Relaxed structures from a DFT study of interstitial F at the 90° Shockley partial in Si (Fd-3m)

They can include metastable forms and reference structures, such as a clean host or a free molecule. Learned potentials proposed many of the starting structures, and made any amorphous part.

The defect in the dipole's cell (FSi576, charge -1), relaxed in r2SCAN:
577
Lattice="18.8602 -18.9094 0.0129 21.0645 18.9094 -0.0214 0 0 15.3992" pbc="T T T"
Si 19.662 -16.15 0.013
Si 21.848 -15.347 0.017
Si 21.747 -12.99 0.012
Si 17.313 -12.191 0.013
Si 23.931 -12.159 0.012
Si 10.55 -9.86 0.015
Si 17.266 -9.83 0.01
Si 23.897 -9.818 0.008
Si 19.489 -9.049 0.01
Si 19.506 -6.692 0.01
Si 26.115 -6.696 0
Si 8.265 -5.882 0.009
Si 15.063 -5.898 0.004
Si 21.73 -5.903 0.007
Si 28.331 -5.933 0.022
Si 28.361 -3.587 0.03
Si 15.163 -3.536 0.004
Si 21.821 -3.547 0.006
Si 3.686 -2.758 0.019
Si 17.429 -2.758 0.004
Si 24.05 -2.758 -0.003
Si 17.74 -0.413 0.012
Si 1.093 0.395 0.027
Si 20.266 2.745 0.005
Si 7.353 2.791 0.001
Si 13.759 2.889 0.017
Si 22.507 3.548 0.002
Si 15.968 3.599 0.007
Si 29.35 5.844 0.025
Si 16.027 5.936 0.01
Si 22.626 5.904 0.003
Si 18.237 6.708 0.003
Si 24.865 6.684 0.004
Si 24.901 9.049 0.003
Si 11.646 9.062 -0.008
Si 18.254 9.056 0.005
Si 13.852 9.826 0.027
Si 20.462 9.849 -0.001
Si 27.133 9.834 0.012
Si 20.425 12.204 -0.004
Si 27.11 12.208 0.001
Si 16.018 12.945 -0.008
Si 22.635 12.994 -0.005
Si 22.542 15.352 -0.008
Si 18.104 16.129 -0.01
Si 3.359 -0.399 0.079
Si 7.64 0.428 0.071
Si 13.823 12.161 0.06
Si 30.577 -2.845 0.168
Si 13.359 0.606 0.262
Si 31.107 -0.59 0.668
Si 11.147 0.614 1.255
Si 33.32 -0.589 1.67
Si 11.723 -3.429 1.806
Si 10.592 2.866 1.76
Si 16.362 -16.148 1.938
Si 18.556 -15.343 1.943
Si 18.433 -12.987 1.938
Si 25.032 -12.958 1.923
Si 13.945 -12.225 1.937
Si 20.639 -12.198 1.937
Si 13.908 -9.839 1.929
Si 20.593 -9.844 1.933
Si 27.187 -9.817 1.907
Si 16.143 -9.052 1.939
Si 29.406 -9.094 1.927
Si 9.431 -9.041 1.942
Si 22.799 -9.047 1.935
Si 29.394 -6.773 1.935
Si 16.164 -6.681 1.941
Si 22.81 -6.701 1.933
Si 9.439 -6.638 1.93
Si 18.405 -5.904 1.937
Si 25.022 -5.927 1.926
Si 11.685 -5.826 1.869
Si 25.081 -3.582 1.927
Si 4.84 -3.534 1.949
Si 18.504 -3.545 1.94
Si 33.737 -2.884 1.931
Si 20.746 -2.751 1.93
Si 14.054 -2.705 1.909
Si 27.48 -0.503 1.88
Si 21.031 -0.402 1.913
Si 23.292 0.392 1.864
Si 37.723 0.399 1.913
F 31.656 2.624 1.929
Si 23.605 2.737 1.919
Si 4.091 2.761 1.933
Si 16.981 2.751 1.937
Si 19.204 3.545 1.933
Si 25.884 3.497 1.912
Si 6.241 3.609 1.905
Si 33.211 3.562 1.914
Si 12.727 3.726 1.922
Si 19.309 5.899 1.93
Si 25.984 5.871 1.921
Si 32.751 5.883 1.918
Si 12.746 6.034 1.931
Si 14.961 6.737 1.935
Si 21.531 6.699 1.928
Si 8.35 6.769 1.862
Si 28.268 9.035 1.938
Si 14.959 9.066 1.947
Si 21.563 9.058 1.927
Si 17.158 9.848 1.93
Si 23.787 9.848 1.926
Si 17.118 12.192 1.928
Si 23.761 12.212 1.924
Si 19.312 12.987 1.923
Si 25.985 13.01 1.926
Si 19.214 15.338 1.915
Si 21.401 16.141 1.916
Si 21.094 18.5 1.925
Si 31.587 -6.007 2.023
Si 27.294 -2.842 1.957
Si 7.065 -2.706 1.956
Si 14.54 -0.38 2.007
Si 4.489 0.413 2
Si 16.754 0.398 1.961
Si 29.851 2.517 2.034
Si 28.238 6.641 1.96
Si 31.562 -3.68 2.096
Si 6.802 -0.339 2.107
Si 29.651 0.211 2.323
Si 11.247 -0.345 3.462
Si 34.269 0.336 3.679
Si 9.482 3.684 3.694
Si 26.087 -9.071 3.84
Si 12.779 -9.029 3.848
Si 12.793 -6.633 3.823
Si 10.665 -2.65 3.753
Si 24.247 -0.413 3.831
Si 36.579 -0.417 3.784
Si 1.113 0.403 3.847
Si 26.46 0.352 3.792
Si 13.702 2.778 3.827
Si 22.519 3.543 3.847
Si 22.635 5.904 3.849
Si 9.459 6.009 3.764
Si 24.877 6.688 3.845
Si 24.917 9.062 3.845
Si 20.417 12.194 3.849
Si 27.152 12.254 3.847
Si 22.625 12.985 3.846
Si 22.524 15.341 3.841
Si 18.108 16.144 3.839
Si 19.668 -16.147 3.872
Si 21.851 -15.341 3.871
Si 15.086 -12.999 3.867
Si 21.742 -12.992 3.863
Si 17.307 -12.205 3.864
Si 23.934 -12.193 3.858
Si 10.551 -9.865 3.863
Si 23.887 -9.851 3.856
Si 17.265 -9.843 3.861
Si 19.487 -9.059 3.859
Si 19.507 -6.701 3.858
Si 26.077 -6.744 3.852
Si 28.295 -6.046 3.858
Si 15.049 -5.872 3.864
Si 21.728 -5.907 3.857
Si 8.326 -5.804 3.863
Si 28.302 -3.74 3.87
Si 21.817 -3.554 3.854
Si 34.812 -3.606 3.878
Si 15.123 -3.498 3.87
Si 8.318 -3.39 3.854
Si 3.661 -2.767 3.864
Si 24.039 -2.766 3.852
Si 17.408 -2.746 3.867
Si 3.345 -0.406 3.871
Si 17.724 -0.401 3.923
Si 13.443 0.421 3.899
Si 19.986 0.395 3.874
Si 20.277 2.743 3.856
Si 26.916 2.684 3.888
Si 34.108 2.709 3.895
Si 7.308 2.893 3.857
Si 36.307 3.549 3.861
Si 15.918 3.55 3.858
Si 29.351 5.839 3.91
Si 16.005 5.903 3.859
Si 31.608 6.64 3.867
Si 18.22 6.687 3.853
Si 11.652 6.772 3.852
Si 18.244 9.038 3.851
Si 11.641 9.093 3.859
Si 13.86 9.818 3.878
Si 20.452 9.838 3.852
Si 27.153 9.863 3.856
Si 13.838 12.142 3.911
Si 16.017 12.959 3.861
Si 30.44 -2.88 4.033
Si 7.715 0.602 4.124
Si 29.235 3.448 4.053
Si 29.856 -0.641 4.555
Si 9.92 0.606 5.123
Si 27.649 -0.624 5.54
Si 10.46 2.851 5.626
Si 11.715 -3.437 5.738
Si 33.407 -0.427 5.71
Si 37.708 0.392 5.709
Si 8.364 6.749 5.715
Si 21.112 18.507 5.744
Si 16.351 -16.156 5.813
Si 18.547 -15.352 5.803
Si 18.425 -12.995 5.794
Si 25.031 -12.944 5.797
Si 13.946 -12.203 5.787
Si 20.632 -12.205 5.79
Si 20.586 -9.851 5.788
Si 13.914 -9.83 5.772
Si 27.194 -9.828 5.761
Si 22.793 -9.059 5.781
Si 29.401 -9.066 5.796
Si 9.432 -9.044 5.791
Si 16.147 -9.049 5.783
Si 16.171 -6.685 5.779
Si 22.801 -6.713 5.783
Si 29.39 -6.744 5.805
Si 9.438 -6.646 5.785
Si 31.596 -6.003 5.846
Si 18.41 -5.909 5.782
Si 25.011 -5.945 5.778
Si 11.681 -5.833 5.762
Si 4.825 -3.551 5.78
Si 18.513 -3.553 5.781
Si 25.056 -3.611 5.782
Si 27.267 -2.907 5.776
Si 20.755 -2.753 5.782
Si 33.693 -2.792 5.781
Si 7.035 -2.71 5.77
Si 14.017 -2.699 5.819
Si 21.046 -0.408 5.795
Si 4.328 0.407 5.822
Si 16.594 0.405 5.846
Si 23.272 0.404 5.78
Si 16.969 2.745 5.786
Si 23.583 2.75 5.786
Si 4.094 2.772 5.784
Si 19.2 3.539 5.778
Si 25.841 3.534 5.797
Si 32.858 3.52 5.785
Si 6.25 3.63 5.801
Si 12.674 3.58 5.753
Si 12.714 5.927 5.762
Si 19.307 5.897 5.777
Si 25.976 5.896 5.778
Si 32.79 5.889 5.781
Si 14.927 6.694 5.784
Si 21.533 6.69 5.775
Si 28.229 6.674 5.812
Si 14.941 9.035 5.8
Si 21.563 9.05 5.774
Si 28.264 9.056 5.787
Si 17.149 9.818 5.776
Si 23.788 9.836 5.773
Si 17.12 12.161 5.773
Si 23.757 12.2 5.769
Si 19.307 12.987 5.771
Si 25.977 12.994 5.77
Si 19.216 15.345 5.767
Si 21.407 16.144 5.767
Si 31.567 -3.68 5.902
Si 6.537 -0.374 5.883
Si 14.275 -0.339 5.946
Si 30.635 2.669 5.89
Si 31.215 0.362 6.165
Si 9.825 -0.373 7.31
Si 26.743 0.334 7.548
Si 10.417 -2.681 7.596
Si 24.426 -0.413 7.643
Si 34.51 0.371 7.602
Si 9.48 3.675 7.586
Si 9.451 5.998 7.641
Si 19.666 -16.15 7.727
Si 21.85 -15.346 7.724
Si 15.077 -12.996 7.716
Si 21.748 -12.989 7.715
Si 17.297 -12.202 7.717
Si 23.932 -12.159 7.713
Si 10.552 -9.862 7.717
Si 17.259 -9.838 7.713
Si 23.898 -9.817 7.709
Si 12.783 -9.051 7.698
Si 19.483 -9.053 7.712
Si 26.106 -9.036 7.686
Si 12.812 -6.669 7.675
Si 19.506 -6.694 7.712
Si 26.116 -6.696 7.702
Si 8.265 -5.882 7.709
Si 15.062 -5.899 7.706
Si 21.73 -5.902 7.709
Si 28.33 -5.931 7.725
Si 28.365 -3.586 7.734
Si 34.8 -3.63 7.684
Si 8.194 -3.509 7.698
Si 15.163 -3.536 7.706
Si 21.827 -3.545 7.71
Si 3.685 -2.758 7.72
Si 17.427 -2.758 7.706
Si 24.057 -2.752 7.703
Si 17.738 -0.413 7.714
Si 36.722 -0.411 7.662
Si 1.092 0.395 7.731
Si 19.966 0.399 7.697
Si 20.266 2.745 7.709
Si 27.018 2.692 7.664
Si 34.017 2.706 7.713
Si 7.356 2.791 7.7
Si 13.757 2.889 7.716
Si 29.326 3.438 7.745
Si 22.507 3.549 7.712
Si 15.966 3.601 7.706
Si 36.231 3.55 7.704
Si 29.365 5.833 7.721
Si 16.026 5.937 7.71
Si 22.629 5.905 7.704
Si 31.607 6.649 7.702
Si 11.656 6.738 7.683
Si 18.236 6.71 7.703
Si 24.87 6.684 7.707
Si 24.902 9.049 7.703
Si 11.647 9.061 7.692
Si 18.253 9.057 7.705
Si 13.853 9.825 7.726
Si 20.462 9.85 7.699
Si 27.135 9.833 7.715
Si 20.424 12.205 7.697
Si 27.111 12.207 7.701
Si 16.017 12.943 7.689
Si 22.634 12.995 7.695
Si 22.54 15.353 7.693
Si 18.1 16.133 7.689
Si 3.357 -0.399 7.781
Si 7.641 0.427 7.771
Si 13.824 12.158 7.76
Si 30.581 -2.854 7.86
Si 13.358 0.606 7.961
Si 31.119 -0.608 8.36
Si 11.147 0.614 8.955
Si 33.327 -0.603 9.361
Si 11.723 -3.429 9.505
Si 10.592 2.866 9.459
Si 16.329 -16.147 9.64
Si 18.534 -15.345 9.643
Si 18.429 -12.989 9.638
Si 25.034 -12.958 9.623
Si 13.897 -12.253 9.637
Si 20.636 -12.197 9.636
Si 13.893 -9.862 9.629
Si 20.595 -9.841 9.633
Si 27.188 -9.818 9.607
Si 16.129 -9.063 9.638
Si 29.407 -9.095 9.627
Si 9.432 -9.039 9.642
Si 22.802 -9.04 9.634
Si 29.394 -6.775 9.635
Si 16.159 -6.689 9.641
Si 22.821 -6.69 9.632
Si 9.439 -6.638 9.63
Si 18.401 -5.909 9.637
Si 25.036 -5.907 9.627
Si 11.685 -5.826 9.569
Si 25.116 -3.555 9.628
Si 4.841 -3.534 9.648
Si 18.503 -3.548 9.64
Si 33.737 -2.893 9.628
Si 20.746 -2.751 9.631
Si 14.053 -2.705 9.608
Si 21.035 -0.402 9.613
Si 27.587 -0.426 9.588
Si 23.296 0.395 9.564
Si 37.709 0.402 9.614
Si 23.624 2.739 9.618
Si 4.1 2.761 9.633
Si 16.977 2.752 9.636
Si 32.727 3.39 9.628
Si 19.198 3.547 9.632
Si 25.913 3.496 9.613
Si 6.248 3.61 9.604
Si 12.727 3.726 9.622
Si 32.723 5.803 9.62
Si 19.309 5.901 9.629
Si 25.995 5.87 9.62
Si 12.746 6.034 9.631
Si 14.961 6.737 9.635
Si 21.531 6.7 9.627
Si 8.352 6.769 9.562
Si 28.273 9.03 9.637
Si 14.958 9.066 9.648
Si 21.563 9.059 9.626
Si 17.157 9.849 9.63
Si 23.787 9.848 9.625
Si 17.116 12.193 9.628
Si 23.761 12.212 9.623
Si 19.31 12.989 9.623
Si 25.985 13.009 9.626
Si 19.209 15.339 9.615
Si 21.397 16.142 9.615
Si 21.084 18.501 9.625
Si 31.587 -6.009 9.722
Si 27.333 -2.784 9.659
Si 7.065 -2.707 9.656
Si 14.538 -0.38 9.707
Si 4.491 0.412 9.7
Si 16.751 0.399 9.661
Si 30.377 2.647 9.732
Si 28.251 6.634 9.659
Si 31.562 -3.683 9.793
Si 6.803 -0.34 9.807
Si 29.786 0.344 10.019
Si 11.246 -0.345 11.162
Si 34.246 0.337 11.379
Si 9.484 3.683 11.395
Si 26.089 -9.066 11.539
Si 12.776 -9.029 11.544
Si 12.792 -6.633 11.523
Si 24.048 -2.757 11.547
Si 10.664 -2.65 11.453
Si 24.272 -0.406 11.522
Si 36.563 -0.417 11.485
Si 1.111 0.402 11.544
Si 26.485 0.375 11.477
Si 20.275 2.744 11.55
Si 33.985 2.703 11.525
Si 13.701 2.779 11.528
Si 22.515 3.544 11.535
Si 36.215 3.533 11.533
Si 22.637 5.904 11.546
Si 9.46 6.008 11.464
Si 31.607 6.641 11.549
Si 24.88 6.688 11.541
Si 24.918 9.061 11.544
Si 20.416 12.195 11.548
Si 27.153 12.253 11.546
Si 22.624 12.985 11.545
Si 22.523 15.341 11.539
Si 18.103 16.145 11.539
Si 19.674 -16.147 11.557
Si 21.856 -15.34 11.564
Si 15.069 -13.011 11.554
Si 21.744 -12.99 11.56
Si 17.293 -12.213 11.559
Si 23.935 -12.191 11.556
Si 10.551 -9.868 11.561
Si 17.26 -9.85 11.557
Si 23.89 -9.848 11.554
Si 19.483 -9.06 11.557
Si 19.508 -6.702 11.556
Si 26.082 -6.739 11.55
Si 28.299 -6.038 11.555
Si 15.047 -5.872 11.562
Si 21.73 -5.904 11.555
Si 8.327 -5.804 11.563
Si 28.313 -3.73 11.564
Si 21.825 -3.551 11.551
Si 34.809 -3.607 11.581
Si 15.122 -3.499 11.569
Si 8.319 -3.39 11.554
Si 3.66 -2.768 11.563
Si 17.407 -2.746 11.565
Si 3.343 -0.407 11.569
Si 17.723 -0.401 11.621
Si 13.442 0.421 11.599
Si 19.983 0.395 11.569
Si 26.98 2.698 11.575
Si 7.312 2.893 11.557
Si 15.916 3.551 11.558
Si 29.361 5.827 11.614
Si 16.005 5.904 11.559
Si 18.219 6.689 11.552
Si 11.653 6.772 11.552
Si 18.243 9.04 11.551
Si 11.642 9.092 11.559
Si 13.859 9.819 11.58
Si 20.452 9.839 11.551
Si 27.154 9.862 11.552
Si 13.836 12.144 11.613
Si 16.016 12.959 11.563
Si 30.448 -2.867 11.728
Si 29.316 3.431 11.681
Si 7.716 0.602 11.823
Si 29.884 -0.616 12.228
Si 9.92 0.605 12.824
Si 27.667 -0.614 13.219
Si 10.46 2.85 13.327
Si 11.714 -3.437 13.437
Si 33.405 -0.425 13.418
Si 37.704 0.39 13.402
Si 8.365 6.75 13.414
Si 21.11 18.506 13.441
Si 16.354 -16.155 13.454
Si 18.549 -15.351 13.477
Si 18.426 -12.994 13.484
Si 25.031 -12.943 13.495
Si 13.946 -12.202 13.478
Si 20.633 -12.204 13.486
Si 13.914 -9.829 13.467
Si 20.588 -9.849 13.484
Si 27.195 -9.826 13.459
Si 22.794 -9.056 13.478
Si 29.402 -9.065 13.494
Si 9.431 -9.044 13.486
Si 16.147 -9.049 13.48
Si 16.171 -6.685 13.476
Si 22.804 -6.711 13.481
Si 29.391 -6.742 13.502
Si 9.438 -6.646 13.485
Si 31.594 -5.995 13.547
Si 18.41 -5.909 13.479
Si 25.014 -5.94 13.475
Si 11.681 -5.833 13.461
Si 4.825 -3.551 13.479
Si 18.513 -3.553 13.477
Si 25.063 -3.605 13.476
Si 27.275 -2.897 13.467
Si 20.754 -2.754 13.476
Si 33.694 -2.79 13.488
Si 7.035 -2.71 13.47
Si 14.017 -2.699 13.518
Si 21.046 -0.408 13.487
Si 4.329 0.407 13.52
Si 16.593 0.405 13.544
Si 23.272 0.404 13.464
Si 16.969 2.745 13.484
Si 23.578 2.75 13.469
Si 4.095 2.772 13.48
Si 19.2 3.539 13.474
Si 25.833 3.535 13.453
Si 32.856 3.52 13.484
Si 6.25 3.631 13.499
Si 12.674 3.58 13.455
Si 12.714 5.926 13.462
Si 19.307 5.897 13.476
Si 25.974 5.896 13.477
Si 32.79 5.889 13.467
Si 14.927 6.694 13.485
Si 21.533 6.691 13.472
Si 28.226 6.674 13.503
Si 14.941 9.035 13.5
Si 21.563 9.05 13.473
Si 28.263 9.055 13.485
Si 17.149 9.818 13.477
Si 23.788 9.836 13.471
Si 17.12 12.161 13.474
Si 23.757 12.2 13.467
Si 19.307 12.986 13.471
Si 25.977 12.994 13.469
Si 19.216 15.344 13.464
Si 21.406 16.143 13.466
Si 31.564 -3.669 13.604
Si 6.537 -0.374 13.582
Si 14.275 -0.339 13.645
Si 30.629 2.671 13.593
Si 31.212 0.366 13.874
Si 9.825 -0.373 15.01
Si 26.723 0.318 15.227
Si 10.416 -2.681 15.295
Si 24.409 -0.418 15.333
Si 34.524 0.361 15.309
Si 26.941 2.682 15.341
Si 34.149 2.719 15.33
Si 9.478 3.675 15.286
Si 9.451 5.999 15.341
Si 15.096 -12.98 15.402
Si 12.785 -9.051 15.394
Si 26.106 -9.036 15.384
Si 12.812 -6.669 15.374
Si 34.802 -3.628 15.388
Si 8.194 -3.509 15.398
Si 36.734 -0.416 15.363
Si 19.969 0.399 15.392
Si 29.223 3.451 15.375
Si 36.33 3.572 15.37
Si 31.605 6.647 15.382
Si 11.656 6.739 15.382
